Relaxed structures: Fm-3m BaF2(111) on P4/nmm TmOI(001)

7 cells of BaF2(111) on 8 of TmOI(001), with [1-21] along [100]; the film is strained by +2.2% and +1.2% in the plane and −1.3% along its normal. The learned potential PET-MAD placed the film on the substrate, for up to three pairs of terminations. DFT then relaxed up to 6 Å on each side of the interface, with the rest of the substrate held and the rest of the film rigid, and the same atoms of each slab alone.

The interface (42 Ba, 84 F, 32 I, 32 O and 32 Tm atoms), relaxed in r2SCAN+rVV10:
222
Lattice="-7.7054 0 0 -3.8527 -15.4109 0 0 0 50.4" pbc="T T F"
I -9.633 -11.56 6.568
I -5.78 -11.56 6.568
I -5.78 -7.707 6.568
I -1.927 -7.707 6.568
I -5.78 -3.854 6.568
I -1.927 -3.854 6.568
I -5.78 -0.001 6.568
I -1.927 -0.001 6.568
Tm -7.705 -13.487 8.488
Tm -3.852 -13.487 8.488
Tm -7.705 -9.634 8.488
Tm -3.852 -9.634 8.488
Tm -7.705 -5.781 8.488
Tm -3.852 -5.781 8.488
Tm -7.705 -1.929 8.488
Tm -3.852 -1.929 8.488
O -9.631 -13.486 9.603
O -5.778 -13.486 9.603
O -7.704 -11.56 9.603
O -3.851 -11.56 9.603
O -9.631 -9.633 9.603
O -5.778 -9.633 9.603
O -7.704 -7.707 9.603
O -3.851 -7.707 9.603
O -5.778 -5.781 9.603
O -1.926 -5.781 9.603
O -7.704 -3.854 9.603
O -3.851 -3.854 9.603
O -5.778 -1.928 9.603
O -1.926 -1.928 9.603
O -7.704 -0.002 9.603
O -3.851 -0.002 9.603
Tm -9.632 -11.558 10.715
Tm -5.779 -11.558 10.715
Tm -5.779 -7.705 10.715
Tm -1.926 -7.705 10.715
Tm -5.779 -3.853 10.715
Tm -1.926 -3.853 10.715
Tm -5.779 0 10.715
Tm -1.926 0 10.715
I -7.705 -13.485 12.608
I -3.853 -13.485 12.608
I -7.705 -9.632 12.608
I -3.853 -9.632 12.608
I -7.705 -5.779 12.608
I -3.853 -5.779 12.608
I -7.705 -1.926 12.608
I -3.853 -1.926 12.608
I -9.632 -11.558 15.845
I -5.779 -11.558 15.845
I -5.779 -7.705 15.845
I -1.926 -7.705 15.845
I -5.779 -3.853 15.845
I -1.926 -3.853 15.845
I -5.779 0 15.845
I -1.926 0 15.845
Tm -7.705 -13.485 17.747
Tm -3.854 -13.485 17.746
Tm -7.705 -9.632 17.747
Tm -3.853 -9.633 17.747
Tm -7.706 -5.779 17.747
Tm -3.852 -5.78 17.747
Tm -7.707 -1.927 17.746
Tm -3.852 -1.927 17.746
O -9.631 -13.485 18.807
O -5.78 -13.485 18.805
O -7.705 -11.558 18.808
O -3.852 -11.559 18.806
O -9.632 -9.632 18.807
O -5.779 -9.632 18.807
O -7.705 -7.705 18.806
O -3.852 -7.707 18.808
O -5.778 -5.78 18.807
O -1.927 -5.78 18.805
O -7.705 -3.853 18.804
O -3.853 -3.853 18.808
O -5.778 -1.927 18.806
O -1.928 -1.927 18.804
O -3.853 0 18.808
O 0 -0.001 18.804
Tm -9.63 -11.559 19.865
Tm -5.778 -11.558 19.867
Tm -9.631 -7.706 19.867
Tm -5.778 -7.705 19.865
Tm -5.777 -3.853 19.862
Tm -1.926 -3.853 19.867
Tm -5.777 -0.001 19.862
Tm -1.926 0 19.867
I -3.855 -13.505 21.742
I -7.707 -5.761 21.742
I -7.71 -1.928 21.735
I -7.707 -13.47 21.773
I -3.853 -9.658 21.759
I -7.705 -9.608 21.759
I -3.854 -5.796 21.774
I -3.856 -1.927 21.779
F -5.922 -15.134 24.651
F -9.776 -12.914 24.706
F -5.922 -10.74 24.674
F -9.774 -8.507 24.672
F -5.923 -6.333 24.707
F -2.07 -4.113 24.651
F -5.923 -1.917 24.72
Ba -8.487 -15.126 25.442
Ba -8.491 -10.722 25.449
Ba -4.638 -8.524 25.448
Ba -4.633 -4.12 25.441
Ba -4.644 -12.927 25.456
Ba -8.496 -6.32 25.456
Ba -0.793 -1.918 25.46
F -11.059 -15.125 26.321
F -7.201 -12.93 26.322
F -3.35 -10.719 26.321
F -7.203 -8.528 26.321
F -3.348 -6.317 26.322
F -7.206 -4.122 26.32
F -3.347 -1.918 26.322
F -8.495 -15.127 28.065
F -4.644 -12.925 28.079
F -8.496 -10.724 28.071
F -4.643 -8.522 28.071
F -8.497 -6.321 28.079
F -4.642 -4.119 28.065
F -0.793 -1.918 28.082
Ba -11.058 -15.126 28.947
Ba -7.208 -12.926 28.948
Ba -3.354 -10.723 28.948
Ba -7.206 -8.523 28.948
Ba -3.355 -6.32 28.948
Ba -7.205 -4.119 28.947
Ba -3.356 -1.918 28.949
F -5.917 -15.127 29.808
F -9.77 -12.925 29.808
F -5.917 -10.724 29.808
F -9.77 -8.522 29.808
F -5.917 -6.321 29.808
F -2.064 -4.119 29.808
F -5.917 -1.918 29.808
F -11.062 -15.125 31.602
F -7.209 -12.924 31.602
F -3.357 -10.722 31.602
F -7.209 -8.521 31.602
F -3.357 -6.319 31.602
F -7.209 -4.118 31.602
F -3.357 -1.916 31.602
Ba -5.921 -15.126 32.46
Ba -9.774 -12.925 32.46
Ba -5.921 -10.723 32.46
Ba -9.774 -8.521 32.46
Ba -5.921 -6.32 32.46
Ba -2.068 -4.118 32.46
Ba -5.921 -1.917 32.46
F -8.486 -15.127 33.316
F -4.633 -12.925 33.316
F -8.486 -10.724 33.316
F -4.633 -8.522 33.316
F -8.486 -6.321 33.316
F -4.633 -4.119 33.316
F -0.78 -1.918 33.316
F -5.925 -15.125 35.111
F -9.778 -12.924 35.111
F -5.925 -10.722 35.111
F -9.778 -8.521 35.111
F -5.925 -6.319 35.111
F -2.072 -4.118 35.111
F -5.925 -1.916 35.111
Ba -8.489 -15.126 35.968
Ba -4.637 -12.925 35.968
Ba -8.489 -10.723 35.968
Ba -4.637 -8.521 35.968
Ba -8.489 -6.32 35.968
Ba -4.636 -4.118 35.968
Ba -0.784 -1.917 35.968
F -11.054 -15.127 36.825
F -7.201 -12.925 36.825
F -3.349 -10.724 36.825
F -7.201 -8.522 36.825
F -3.349 -6.321 36.825
F -7.201 -4.119 36.825
F -3.349 -1.918 36.825
F -8.493 -15.125 38.619
F -4.641 -12.924 38.619
F -8.493 -10.722 38.619
F -4.641 -8.521 38.619
F -8.493 -6.319 38.619
F -4.641 -4.118 38.619
F -0.788 -1.916 38.619
Ba -11.062 -15.126 39.487
Ba -7.209 -12.925 39.487
Ba -3.357 -10.723 39.487
Ba -7.209 -8.521 39.487
Ba -3.357 -6.32 39.487
Ba -7.209 -4.118 39.487
Ba -3.357 -1.917 39.487
F -5.914 -15.124 40.362
F -9.767 -12.923 40.362
F -5.914 -10.721 40.362
F -9.767 -8.52 40.362
F -5.914 -6.318 40.362
F -2.062 -4.117 40.362
F -5.914 -1.915 40.362
F -11.06 -15.127 42.116
F -7.207 -12.925 42.116
F -3.355 -10.724 42.116
F -7.207 -8.522 42.116
F -3.355 -6.321 42.116
F -7.207 -4.119 42.116
F -3.355 -1.918 42.116
Ba -5.92 -15.129 42.986
Ba -9.773 -12.927 42.986
Ba -5.92 -10.726 42.986
Ba -9.773 -8.524 42.986
Ba -5.92 -6.323 42.986
Ba -2.067 -4.121 42.986
Ba -5.92 -1.919 42.986
F -8.485 -15.125 43.76
F -4.632 -12.923 43.76
F -8.485 -10.722 43.76
F -4.632 -8.52 43.76
F -8.485 -6.319 43.76
F -4.632 -4.117 43.76
F -0.779 -1.915 43.76

The strained slab of Fm-3m BaF2(111) alone (42 Ba and 84 F atoms), relaxed in r2SCAN+rVV10:
126
Lattice="-7.7054 0 0 -3.8527 -15.4109 0 0 0 33.6" pbc="T T F"
F -5.926 -15.129 7.257
F -9.776 -12.929 7.256
F -5.923 -10.726 7.257
F -9.776 -8.525 7.255
F -5.922 -6.323 7.256
F -2.073 -4.122 7.253
F -5.922 -1.922 7.256
Ba -8.495 -15.129 8.031
Ba -4.643 -12.929 8.029
Ba -8.494 -10.726 8.03
Ba -4.641 -8.525 8.029
Ba -8.497 -6.324 8.03
Ba -4.642 -4.121 8.027
Ba -0.792 -1.921 8.03
F -11.056 -15.13 8.899
F -7.202 -12.928 8.899
F -3.349 -10.726 8.9
F -7.203 -8.526 8.898
F -3.347 -6.322 8.9
F -7.205 -4.121 8.898
F -3.349 -1.922 8.899
F -8.495 -15.126 10.652
F -4.643 -12.924 10.652
F -8.495 -10.723 10.654
F -4.641 -8.521 10.652
F -8.494 -6.32 10.652
F -4.642 -4.118 10.652
F -0.789 -1.916 10.653
Ba -11.06 -15.127 11.528
Ba -7.207 -12.925 11.53
Ba -3.354 -10.723 11.527
Ba -7.208 -8.522 11.529
Ba -3.353 -6.319 11.528
Ba -7.206 -4.12 11.527
Ba -3.353 -1.918 11.529
F -5.915 -15.125 12.395
F -9.768 -12.924 12.395
F -5.915 -10.722 12.395
F -9.768 -8.521 12.395
F -5.916 -6.319 12.395
F -2.063 -4.117 12.395
F -5.915 -1.916 12.395
F -11.06 -15.124 14.19
F -7.208 -12.922 14.19
F -3.355 -10.72 14.19
F -7.208 -8.519 14.19
F -3.355 -6.317 14.19
F -7.208 -4.116 14.19
F -3.355 -1.914 14.19
Ba -5.919 -15.124 15.047
Ba -9.772 -12.923 15.047
Ba -5.919 -10.721 15.047
Ba -9.772 -8.52 15.047
Ba -5.919 -6.318 15.047
Ba -2.067 -4.117 15.047
Ba -5.919 -1.915 15.047
F -8.484 -15.125 15.904
F -4.631 -12.924 15.904
F -8.484 -10.722 15.904
F -4.631 -8.521 15.904
F -8.484 -6.319 15.904
F -4.631 -4.117 15.904
F -0.778 -1.916 15.904
F -5.924 -15.124 17.698
F -9.776 -12.922 17.698
F -5.924 -10.72 17.698
F -9.776 -8.519 17.698
F -5.923 -6.317 17.698
F -2.071 -4.116 17.698
F -5.924 -1.914 17.698
Ba -8.488 -15.124 18.556
Ba -4.635 -12.923 18.556
Ba -8.488 -10.721 18.556
Ba -4.635 -8.52 18.556
Ba -8.488 -6.318 18.556
Ba -4.635 -4.117 18.556
Ba -0.782 -1.915 18.556
F -11.053 -15.125 19.413
F -7.2 -12.924 19.413
F -3.347 -10.722 19.413
F -7.2 -8.521 19.413
F -3.347 -6.319 19.413
F -7.2 -4.117 19.413
F -3.347 -1.916 19.413
F -8.492 -15.124 21.207
F -4.639 -12.922 21.207
F -8.492 -10.72 21.207
F -4.639 -8.519 21.207
F -8.492 -6.317 21.207
F -4.639 -4.116 21.207
F -0.786 -1.914 21.207
Ba -11.061 -15.124 22.075
Ba -7.208 -12.923 22.075
Ba -3.355 -10.721 22.075
Ba -7.208 -8.52 22.075
Ba -3.355 -6.318 22.075
Ba -7.208 -4.117 22.075
Ba -3.355 -1.915 22.075
F -5.913 -15.123 22.95
F -9.765 -12.921 22.95
F -5.913 -10.72 22.95
F -9.765 -8.518 22.95
F -5.913 -6.316 22.95
F -2.06 -4.115 22.95
F -5.913 -1.913 22.95
F -11.059 -15.125 24.704
F -7.206 -12.924 24.704
F -3.353 -10.722 24.704
F -7.206 -8.521 24.704
F -3.353 -6.319 24.704
F -7.206 -4.117 24.704
F -3.353 -1.916 24.704
Ba -5.918 -15.127 25.573
Ba -9.771 -12.926 25.573
Ba -5.918 -10.724 25.573
Ba -9.771 -8.523 25.573
Ba -5.918 -6.321 25.573
Ba -2.066 -4.119 25.573
Ba -5.918 -1.918 25.573
F -8.483 -15.123 26.348
F -4.63 -12.921 26.348
F -8.483 -10.72 26.348
F -4.63 -8.518 26.348
F -8.483 -6.317 26.348
F -4.63 -4.115 26.348
F -0.778 -1.914 26.348
